Relaxed structures: P-3m1 MgCl2(0001) on R-3 In6WO12(12-3-1)

7 cells of MgCl2(0001) on 1 of In6WO12(12-3-1), with [1-100] along [1-10-1]; the film is strained by +0.9% and −0.7% in the plane and −0.3% along its normal. The learned potential PET-MAD placed the film on the substrate, for up to three pairs of terminations. DFT then relaxed up to 6 Å on each side of the interface, with the rest of the substrate held and the rest of the film rigid, and the same atoms of each slab alone.

The interface (56 Cl, 42 In, 28 Mg, 84 O and 7 W atoms), relaxed in r2SCAN+rVV10:
217
Lattice="6.2417 0 0 -2.9482 12.711 0 0 0 56" pbc="T T F"
O 5.313 1.562 6.767
O 2.063 0.009 6.952
O 1.967 10.761 7.071
O 2.06 3.166 7.233
O 1.518 7.825 7.414
O -0.971 8.736 7.36
In 3.368 1.566 7.615
In 3.235 12.528 7.579
O 0.679 5.397 7.799
O 4.441 6.34 7.793
In 3.173 9.209 7.752
In 0.099 3.088 7.897
W -0.092 7.149 7.95
In 0.049 11.086 7.929
In 2.897 4.907 8.003
O 4.413 3.461 8.57
O -2.019 10.922 8.617
O 4.152 0.011 8.887
O 0.568 1.261 9.102
O 0.017 7.38 9.746
O 3.108 8.692 9.793
O 2.845 5.299 10.064
O 0.187 10.427 10.123
O 2.759 2.209 10.421
O 0.373 3.503 10.364
In 4.437 3.539 10.703
In 3.959 7.041 10.743
In -1.866 10.454 10.681
W 1.108 1.594 10.844
In 1.084 12.427 10.924
In 0.981 5.431 11.008
In 1.324 9.022 11.073
O -1.287 12.551 11.149
O 5.418 1.33 11.42
O -1.075 5.567 11.519
O 2.508 10.824 11.549
O 2.037 7.22 11.842
O -1.365 8.629 11.925
O 1.348 2.013 12.71
O 4.108 3.405 12.768
O 1.089 5.033 13.119
O 0.849 12.514 13.076
O 0.811 9.428 13.261
O -1.622 10.76 13.496
In 4.968 1.659 13.579
In -0.943 5.086 13.676
In 2.341 10.97 13.662
W -0.983 8.967 13.787
In 1.925 0.137 13.897
In 1.935 6.965 13.911
In 2.257 3.564 13.994
O -0.344 7.174 14.077
O 3.465 8.506 14.313
O 6.135 0.19 14.454
O 3.428 5.421 14.497
O 3.117 1.819 14.805
O -0.365 3.21 14.863
O -0.617 9.305 15.647
O 2.143 10.696 15.705
O 1.831 7.094 16.013
O -0.876 12.325 16.056
O 1.794 4.008 16.197
O -0.639 5.34 16.433
In 3.002 8.95 16.515
In 3.324 5.55 16.599
In 3.334 12.378 16.613
W 0 3.548 16.723
In 2.918 1.545 16.848
In -0.04 7.429 16.833
In 0.291 10.856 16.931
O 0.639 1.755 17.013
O 4.448 3.087 17.249
O 4.41 0.001 17.434
O 4.17 7.481 17.39
O 1.151 9.11 17.741
O -2.331 10.501 17.799
O 0.365 3.885 18.583
O 3.125 5.277 18.641
O 2.814 1.674 18.949
O 0.107 6.905 18.992
O -0.172 11.3 19.133
O -2.605 12.632 19.369
In 4.307 0.131 19.535
In 3.985 3.531 19.452
In 4.316 6.958 19.549
W -1.965 10.839 19.66
In 0.943 2.009 19.77
In 0.952 8.836 19.784
In 1.274 5.436 19.867
O -1.326 9.046 19.95
O 2.482 10.378 20.186
O 5.152 2.062 20.327
O 2.445 7.293 20.37
O 2.134 3.691 20.678
O 4.894 5.082 20.736
O -1.564 11.178 21.513
O 1.239 12.584 21.599
O 1.085 1.515 21.928
O 0.799 8.975 21.891
O 0.816 5.805 22.039
O -1.661 7.241 22.278
In 5.269 1.647 22.447
In 1.964 10.789 22.378
In 2.262 7.392 22.499
W -1.079 5.474 22.608
In 2.287 0.043 22.733
In 1.851 3.497 22.745
In -1.067 9.336 22.75
O -0.355 3.61 23.015
O 3.479 4.889 23.052
O 3.13 9.388 23.294
O 3.414 1.799 23.393
O 0.175 11.085 23.66
O 3.21 12.423 23.659
O -0.625 5.847 24.369
O 2.167 7.101 24.535
O -0.923 8.831 24.821
O 1.815 3.561 24.857
In 3.333 2.114 25.49
In 3.275 8.799 25.493
W -2.902 12.643 25.456
O 1.829 0.634 25.564
O 5.614 1.707 25.576
In -0.081 3.976 25.589
In 2.91 5.47 25.669
In 0.056 10.629 25.736
In 0.184 7.306 25.779
O -2.07 10.991 25.983
O 1.718 12.027 25.984
O 4.184 3.899 26.128
O 1.354 9.092 26.27
O 0.98 5.543 26.563
O 4.14 7.089 26.578
Mg 4.116 7.144 28.524
Cl -0.983 9.209 28.755
Cl 4.985 1.662 28.942
Cl 1.926 3.453 28.931
Cl -1.064 5.093 28.948
Cl -1.087 12.588 28.944
Cl 1.81 7.174 28.956
Cl 2.038 10.776 29.013
Mg 0.849 1.694 30.351
Mg -2.166 10.756 30.445
Mg 1.012 12.571 30.369
Mg 3.949 3.508 30.455
Mg 0.912 5.357 30.559
Mg 1.055 8.933 30.587
Cl -0.159 7.183 31.649
Cl 2.92 1.641 31.717
Cl -0.172 3.446 31.737
Cl 2.964 5.243 31.725
Cl 3.125 8.999 31.72
Cl -0.064 10.809 31.731
Cl 3.088 12.632 31.723
Cl 5.007 1.695 34.826
Cl 1.911 3.511 34.826
Cl -1.185 5.327 34.826
Cl 1.96 7.143 34.826
Cl -1.136 8.959 34.826
Cl 2.01 10.774 34.826
Cl -1.086 12.59 34.826
Mg 0.847 1.697 36.19
Mg 3.993 3.513 36.19
Mg 0.897 5.329 36.19
Mg 4.042 7.144 36.19
Mg 0.946 8.96 36.19
Mg -2.15 10.776 36.19
Mg 0.995 12.592 36.19
Cl 2.93 1.7 37.554
Cl -0.166 3.516 37.554
Cl 2.979 5.332 37.554
Cl -0.117 7.148 37.554
Cl 3.029 8.963 37.554
Cl -0.068 10.779 37.554
Cl 3.078 12.595 37.554
Cl 5.007 1.695 40.653
Cl 1.911 3.511 40.653
Cl -1.185 5.327 40.653
Cl 1.96 7.143 40.653
Cl -1.136 8.959 40.653
Cl 2.01 10.774 40.653
Cl -1.086 12.59 40.653
Mg 0.847 1.697 42.018
Mg 3.993 3.513 42.018
Mg 0.897 5.329 42.018
Mg 4.042 7.144 42.018
Mg 0.946 8.96 42.018
Mg -2.15 10.776 42.018
Mg 0.995 12.592 42.018
Cl 2.93 1.7 43.382
Cl -0.166 3.516 43.382
Cl 2.979 5.332 43.382
Cl -0.117 7.148 43.382
Cl 3.029 8.963 43.382
Cl -0.068 10.779 43.382
Cl 3.078 12.595 43.382
Cl 5.021 1.714 46.448
Cl 1.925 3.53 46.448
Cl -1.171 5.346 46.448
Cl 1.974 7.162 46.448
Cl -1.122 8.978 46.448
Cl 2.023 10.794 46.448
Cl -1.073 12.61 46.448
Mg 0.863 1.716 47.81
Mg 4.008 3.531 47.81
Mg 0.912 5.347 47.81
Mg 4.057 7.163 47.81
Mg 0.961 8.979 47.81
Mg -2.135 10.795 47.81
Mg 1.01 12.611 47.81
Cl 2.943 1.719 49.183
Cl -0.153 3.535 49.183
Cl 2.993 5.351 49.183
Cl -0.104 7.167 49.183
Cl 3.042 8.982 49.183
Cl -0.054 10.798 49.183
Cl 3.091 12.614 49.183

The strained slab of P-3m1 MgCl2(0001) alone (56 Cl and 28 Mg atoms), relaxed in r2SCAN+rVV10:
84
Lattice="6.2417 0 0 -2.9482 12.711 0 0 0 33.6" pbc="T T F"
Cl 4.971 1.682 6.713
Cl 1.877 3.498 6.712
Cl -1.22 5.315 6.712
Cl 1.926 7.13 6.712
Cl -1.171 8.946 6.712
Cl 1.975 10.762 6.712
Cl -1.121 12.578 6.712
Mg 0.811 1.687 8.088
Mg 3.958 3.503 8.088
Mg 0.861 5.319 8.088
Mg 4.007 7.135 8.088
Mg 0.91 8.95 8.088
Mg -2.186 10.766 8.087
Mg 0.959 12.581 8.088
Cl 2.895 1.688 9.451
Cl -0.201 3.503 9.452
Cl 2.944 5.319 9.451
Cl -0.153 7.135 9.452
Cl 2.994 8.951 9.452
Cl -0.104 10.766 9.452
Cl 3.042 12.582 9.452
Cl 4.988 1.703 12.531
Cl 1.892 3.519 12.531
Cl -1.204 5.334 12.531
Cl 1.941 7.15 12.531
Cl -1.155 8.966 12.531
Cl 1.991 10.782 12.531
Cl -1.106 12.598 12.531
Mg 0.828 1.704 13.895
Mg 3.974 3.52 13.895
Mg 0.877 5.336 13.895
Mg 4.023 7.152 13.895
Mg 0.927 8.968 13.895
Mg -2.17 10.784 13.895
Mg 0.976 12.6 13.895
Cl 2.911 1.708 15.26
Cl -0.186 3.523 15.26
Cl 2.96 5.339 15.26
Cl -0.136 7.155 15.26
Cl 3.009 8.971 15.26
Cl -0.087 10.787 15.26
Cl 3.059 12.603 15.26
Cl 4.988 1.703 18.359
Cl 1.892 3.519 18.359
Cl -1.204 5.334 18.359
Cl 1.941 7.15 18.359
Cl -1.155 8.966 18.359
Cl 1.991 10.782 18.359
Cl -1.106 12.598 18.359
Mg 0.828 1.704 19.723
Mg 3.974 3.52 19.723
Mg 0.877 5.336 19.723
Mg 4.023 7.152 19.723
Mg 0.927 8.968 19.723
Mg -2.17 10.784 19.723
Mg 0.976 12.6 19.723
Cl 2.911 1.708 21.087
Cl -0.186 3.523 21.087
Cl 2.96 5.339 21.087
Cl -0.136 7.155 21.087
Cl 3.009 8.971 21.087
Cl -0.087 10.787 21.087
Cl 3.059 12.603 21.087
Cl 5.002 1.722 24.153
Cl 1.906 3.538 24.153
Cl -1.191 5.354 24.153
Cl 1.955 7.169 24.153
Cl -1.141 8.985 24.153
Cl 2.004 10.801 24.153
Cl -1.092 12.617 24.153
Mg 0.843 1.723 25.516
Mg 3.989 3.539 25.516
Mg 0.893 5.355 25.516
Mg 4.038 7.171 25.516
Mg 0.942 8.987 25.516
Mg -2.154 10.802 25.516
Mg 0.991 12.618 25.516
Cl 2.924 1.726 26.888
Cl -0.172 3.542 26.888
Cl 2.973 5.358 26.888
Cl -0.123 7.174 26.888
Cl 3.023 8.99 26.888
Cl -0.073 10.806 26.888
Cl 3.072 12.622 26.888

The interface (56 Cl, 42 In, 28 Mg, 84 O and 7 W atoms), relaxed in r2SCAN+rVV10:
217
Lattice="6.2417 0 0 -2.9482 12.711 0 0 0 56" pbc="T T F"
O -0.431 6.376 6.541
O 5.172 1.593 7.464
O 1.932 10.654 7.627
O 2.104 3.28 7.725
O 1.593 7.755 7.841
O -0.891 8.849 7.853
W -0.068 7.033 8.078
In 3.256 9.074 8.202
In 2.853 12.508 8.31
In 0.138 3.16 8.405
In 2.863 5.114 8.516
In 0.065 10.639 8.524
In 3.344 1.875 8.633
O 4.224 6.687 8.708
O 0.657 5.328 8.762
O -1.967 11.101 8.897
O 4.473 3.673 9.077
O 0.896 12.63 9.261
O 0.83 1.267 9.39
O 0.077 7.435 10.268
O 3.109 8.874 10.26
O 2.822 5.248 10.614
O 0.093 10.404 10.637
O 2.838 2.135 10.804
O 0.363 3.426 10.932
In 4.123 7.124 10.974
In 4.28 3.759 11.181
In -1.958 10.511 11.162
W 1 1.67 11.302
In 0.913 5.644 11.319
In 0.893 12.363 11.385
In 1.245 8.908 11.482
O -1.31 12.569 11.603
O 5.471 1.137 11.691
O -1.094 5.585 11.974
O 2.408 10.864 11.961
O 2.165 7.231 12.28
O -1.398 8.668 12.377
O 1.348 2.013 13.133
O 4.108 3.405 13.191
O 1.089 5.033 13.542
O 0.849 12.514 13.498
O 0.811 9.428 13.683
O -1.622 10.76 13.919
In 4.968 1.659 14.001
In -0.943 5.086 14.099
In 2.341 10.97 14.084
W -0.983 8.967 14.209
In 1.925 0.137 14.319
In 1.935 6.965 14.334
In 2.257 3.564 14.417
O -0.344 7.174 14.499
O 3.465 8.506 14.735
O 6.135 0.19 14.876
O 3.428 5.421 14.919
O 3.117 1.819 15.227
O -0.365 3.21 15.285
O -0.617 9.305 16.069
O 2.143 10.696 16.127
O 1.831 7.094 16.435
O -0.876 12.325 16.478
O 1.794 4.008 16.619
O -0.639 5.34 16.855
In 3.002 8.95 16.938
In 3.324 5.55 17.021
In 3.334 12.378 17.035
W 0 3.548 17.145
In 2.918 1.545 17.27
In -0.04 7.429 17.256
O 0.639 1.755 17.436
In 0.291 10.856 17.353
O 4.448 3.087 17.671
O 4.17 7.481 17.813
O 4.41 0.001 17.856
O 1.151 9.11 18.164
O -2.331 10.501 18.222
O 0.365 3.885 19.005
O 3.125 5.277 19.064
O 2.814 1.674 19.371
O 0.107 6.905 19.415
O -0.172 11.3 19.556
O -2.605 12.632 19.791
In 3.985 3.531 19.874
In 4.307 0.131 19.957
In 4.316 6.958 19.971
W -1.965 10.839 20.082
In 0.943 2.009 20.192
In 0.952 8.836 20.206
In 1.274 5.436 20.29
O -1.326 9.046 20.372
O 2.482 10.378 20.608
O 5.152 2.062 20.749
O 2.445 7.293 20.792
O 2.134 3.691 21.1
O 4.894 5.082 21.158
O -1.548 11.143 21.919
O 1.156 12.564 22.017
O 1.091 1.489 22.313
O 0.885 8.933 22.323
O 0.776 5.958 22.577
O -1.642 7.239 22.681
In 2.041 10.859 22.802
In 2.399 7.425 22.909
In 5.325 1.491 22.957
W -0.996 5.43 22.997
In 1.952 3.336 23.108
In -0.99 9.281 23.137
O -0.353 3.671 23.319
In -0.766 12.681 23.274
O 3.398 4.96 23.486
O 3.414 1.854 23.664
O 3.208 9.394 23.665
O 0.195 10.905 24.035
O 3.216 12.357 24.029
O -0.812 5.821 24.889
O 2.387 7.166 25.029
O 1.753 3.392 25.207
O 5.574 1.763 25.405
O -0.991 8.683 25.416
O 2.03 0.365 25.5
In 2.891 5.206 25.646
In 3.353 1.958 25.778
In 3.229 9.126 25.783
In -0.133 3.918 25.918
W 0.049 0.052 26.034
In 0.437 7.295 26.032
In 0.012 10.712 26.102
O -2.093 10.975 26.371
O 1.705 12.062 26.374
O 4.131 3.789 26.503
O 1.36 9.162 26.629
O 1.082 5.482 26.789
O 0.463 0.832 27.575
Cl 3.112 1.217 28.902
Cl -0.211 3.293 29.038
Cl 2.972 4.917 29.247
Cl -0.193 6.715 29.305
Cl 2.987 8.348 29.333
Cl -0.222 10.202 29.252
Cl 2.812 11.588 29.262
Mg 0.685 1.046 29.544
Mg 3.964 3.035 30.511
Mg 0.911 4.815 30.637
Mg 0.912 12.053 30.649
Mg 4.002 6.601 30.745
Mg 0.894 8.44 30.69
Mg -2.236 10.202 30.798
Cl 5.112 1.199 31.613
Cl 1.903 2.919 31.753
Cl -1.195 12.208 31.752
Cl 5.057 4.77 31.987
Cl 1.897 6.608 32.057
Cl -1.184 8.428 32.097
Cl 1.872 10.211 32.1
Cl 2.857 1.14 35.057
Cl -0.239 2.956 35.057
Cl 2.907 4.772 35.057
Cl -0.19 6.588 35.057
Cl 2.956 8.404 35.057
Cl -0.14 10.22 35.057
Cl 3.005 12.035 35.057
Mg 0.775 1.138 36.421
Mg 3.921 2.954 36.421
Mg 0.825 4.77 36.421
Mg 3.97 6.586 36.421
Mg 0.874 8.402 36.421
Mg -2.222 10.218 36.421
Mg 0.924 12.034 36.421
Cl 4.935 1.135 37.786
Cl 1.838 2.951 37.786
Cl 4.984 4.767 37.786
Cl 1.888 6.583 37.786
Cl -1.208 8.399 37.786
Cl 1.937 10.214 37.786
Cl -1.159 12.03 37.786
Cl 2.857 1.14 40.885
Cl -0.239 2.956 40.885
Cl 2.907 4.772 40.885
Cl -0.19 6.588 40.885
Cl 2.956 8.404 40.885
Cl -0.14 10.22 40.885
Cl 3.005 12.035 40.885
Mg 0.775 1.138 42.249
Mg 3.921 2.954 42.249
Mg 0.825 4.77 42.249
Mg 3.97 6.586 42.249
Mg 0.874 8.402 42.249
Mg -2.222 10.218 42.249
Mg 0.924 12.034 42.249
Cl 4.935 1.135 43.613
Cl 1.838 2.951 43.613
Cl 4.984 4.767 43.613
Cl 1.888 6.583 43.613
Cl -1.208 8.399 43.613
Cl 1.937 10.214 43.613
Cl -1.159 12.03 43.613
Cl 2.844 1.121 46.679
Cl -0.253 2.937 46.679
Cl 2.893 4.753 46.679
Cl -0.203 6.569 46.679
Cl 2.942 8.384 46.679
Cl -0.154 10.2 46.679
Cl 2.992 12.016 46.679
Mg 0.76 1.12 48.042
Mg 3.906 2.936 48.042
Mg 0.81 4.752 48.042
Mg 3.955 6.567 48.042
Mg 0.859 8.383 48.042
Mg -2.237 10.199 48.042
Mg 0.908 12.015 48.042
Cl 4.921 1.116 49.414
Cl 1.825 2.932 49.414
Cl 4.971 4.748 49.414
Cl 1.874 6.564 49.414
Cl -1.222 8.38 49.414
Cl 1.924 10.196 49.414
Cl -1.172 12.011 49.414
